Relaxed crystal structures

BaMgF4 (P-62m), relaxed in r2SCAN:
{"group": "P-62m", "cell": {"a": 8.899, "c": 3.851}, "sites": [["Ba", "3g", 0.5677, 0, 0.5], ["Mg", "3f", 0.2367, 0, 0], ["F", "3f", 0.7968, 0, 0], ["F", "3g", 0.2458, 0, 0.5], ["F", "6j", 0.4865, 0.1668, 0]]}

BaCaF4 (P4/mmm), relaxed in r2SCAN:
{"group": "P4/mmm", "cell": {"a": 4.071, "c": 5.965}, "sites": [["Ca", "1a", 0, 0, 0], ["Ba", "1d", 0.5, 0.5, 0.5], ["F", "4i", 0, 0.5, 0.2227]]}

SrCaF4 (R-3m), relaxed in r2SCAN:
{"group": "R-3m", "cell": {"a": 3.979, "c": 19.405}, "sites": [["Ca", "3a", 0, 0, 0], ["Sr", "3b", 0, 0, 0.5], ["F", "6c", 0, 0, 0.1206], ["F", "6c", 0, 0, 0.3708]]}

SrCaF4 (R-3m), relaxed in r2SCAN:
{"group": "R-3m", "cell": {"a": 3.98, "c": 38.827}, "sites": [["Ca", "6c", 0, 0, 0.1276], ["Sr", "6c", 0, 0, 0.3776], ["F", "6c", 0, 0, 0.0673], ["F", "6c", 0, 0, 0.187], ["F", "6c", 0, 0, 0.312], ["F", "6c", 0, 0, 0.4421]]}
